Relaxed structures: I4/mmm In(101) on I-42d CuInSe2(101)

8 cells of In(101) on 2 of CuInSe2(101), with [10-1] along [010]; the film is strained by +0.4% and −1.9% in the plane and +1.5% along its normal. The learned potential PET-MAD placed the film on the substrate, for up to three pairs of terminations. DFT then relaxed up to 6 Å on each side of the interface, with the rest of the substrate held and the rest of the film rigid, and the same atoms of each slab alone.

The strained slab of I4/mmm In(101) alone (In40), relaxed in r2SCAN+rVV10:
40
Lattice="5.7861 0 0 0 12.9748 0 0 0 24" pbc="T T F"
In 5.451 0.967 6.469
In 2.558 2.588 6.469
In 5.451 4.21 6.469
In 2.558 5.832 6.469
In 5.451 7.454 6.469
In 2.558 9.076 6.469
In 5.451 10.698 6.469
In 2.558 12.32 6.469
In 1.517 0.969 9.242
In 4.41 2.59 9.242
In 1.517 4.212 9.242
In 4.41 5.834 9.242
In 1.517 7.456 9.242
In 4.41 9.078 9.242
In 1.517 10.7 9.242
In 4.41 12.322 9.242
In 3.548 0.974 11.981
In 0.655 2.596 11.981
In 3.548 4.218 11.981
In 0.655 5.84 11.981
In 3.548 7.462 11.981
In 0.655 9.084 11.981
In 3.548 10.705 11.981
In 0.655 12.327 11.981
In 5.448 0.966 14.657
In 2.555 2.587 14.657
In 5.448 4.209 14.657
In 2.555 5.831 14.657
In 5.448 7.453 14.657
In 2.555 9.075 14.657
In 5.448 10.697 14.657
In 2.555 12.319 14.657
In 1.558 0.968 17.385
In 4.451 2.59 17.385
In 1.558 4.212 17.385
In 4.451 5.834 17.385
In 1.558 7.456 17.385
In 4.451 9.078 17.385
In 1.558 10.699 17.385
In 4.451 12.321 17.385

The interface (Cu20In60Se40), relaxed in r2SCAN+rVV10:
120
Lattice="5.7861 0 0 0 12.9748 0 0 0 51.2" pbc="T T F"
Se 1.385 5.8 6.649
Se 4.278 12.288 6.649
Se 4.601 3.359 7.817
Se 1.708 9.846 7.817
In 3.33 1.174 8.025
In 0.437 7.661 8.025
In 2.916 5.156 8.591
In 0.023 11.643 8.591
Se 1.32 0.78 9.552
Se 4.214 7.267 9.552
Cu 5.642 2.715 9.874
Cu 2.749 9.202 9.874
Se 1.292 4.567 10.586
Se 4.185 11.055 10.586
Cu 2.911 0.029 11.215
Cu 0.018 6.517 11.215
Se 4.328 1.921 11.743
Se 1.435 8.408 11.743
In 2.893 3.944 12.538
In 0 10.431 12.538
Se 4.514 5.888 13.185
Se 1.621 12.376 13.185
In 0 1.345 13.832
In 2.893 7.833 13.832
Se 1.446 3.368 14.636
Se 4.34 9.855 14.636
Cu 0 5.234 15.127
Cu 2.893 11.721 15.127
Se 4.165 0.691 15.774
Se 1.272 7.178 15.774
Cu 2.893 2.635 16.422
Cu 0 9.123 16.422
Se 4.34 4.502 16.913
Se 1.446 10.989 16.913
In 0 0.037 17.716
In 2.893 6.524 17.716
Se 1.621 1.981 18.364
Se 4.514 8.469 18.364
In 0 3.926 19.011
In 2.893 10.413 19.011
Se 1.446 5.948 19.815
Se 4.34 12.435 19.815
Cu 2.893 1.327 20.306
Cu 0 7.814 20.306
Se 4.165 3.271 20.953
Se 1.272 9.759 20.953
Cu 2.893 5.216 21.601
Cu 0 11.703 21.601
Se 1.446 0.595 22.091
Se 4.34 7.082 22.091
In 0 2.617 22.895
In 2.893 9.104 22.895
Se 1.621 4.561 23.543
Se 4.514 11.049 23.543
In 2.893 0.018 24.19
In 0 6.506 24.19
Se 4.34 2.041 24.994
Se 1.446 8.528 24.994
Cu 2.893 3.907 25.485
Cu 0 10.395 25.485
Se 4.165 5.851 26.132
Se 1.272 12.339 26.132
Cu 5.748 1.267 26.8
Cu 2.916 7.814 26.763
Se 1.421 3.154 27.202
Se 4.332 9.684 27.265
In 0.039 5.202 28.026
In 2.864 11.682 28.116
Se 1.614 7.162 28.687
Se 4.538 0.621 28.779
In 2.883 2.589 29.266
In 5.754 9.096 29.391
Se 4.411 4.565 30.128
Se 1.336 11.179 30.209
Cu 3.008 6.473 30.487
Cu 5.623 0.153 30.939
Se 1.532 1.846 31.336
Se 4.163 8.392 31.312
Cu 5.759 3.588 31.946
Cu 2.739 10.188 31.913
In 1.405 5.859 32.528
In 4.013 1.658 32.797
In 4.568 11.759 32.968
In 4.085 4.629 33.689
In 1.595 11.592 33.788
In 4.818 7.486 33.914
In 1.878 8.554 33.973
In 1.283 3.216 34.282
In 2.873 0.723 35.56
In 5.411 11.785 36.178
In 0.201 5.37 36.489
In 2.878 7.138 36.55
In 5.663 1.82 36.563
In 5.647 8.711 36.584
In 2.677 10.448 36.561
In 3.144 3.893 36.652
In 0.878 0.618 39.231
In 3.771 2.24 39.231
In 0.878 3.861 39.231
In 3.771 5.483 39.231
In 0.878 7.105 39.231
In 3.771 8.727 39.231
In 0.878 10.349 39.231
In 3.771 11.971 39.231
In 4.765 0.609 41.908
In 1.872 2.231 41.908
In 4.765 3.853 41.908
In 1.872 5.474 41.908
In 4.765 7.096 41.908
In 1.872 8.718 41.908
In 4.765 10.34 41.908
In 1.872 11.962 41.908
In 2.868 0.612 44.636
In 5.761 2.234 44.636
In 2.868 3.855 44.636
In 5.761 5.477 44.636
In 2.868 7.099 44.636
In 5.761 8.721 44.636
In 2.868 10.343 44.636
In 5.761 11.964 44.636
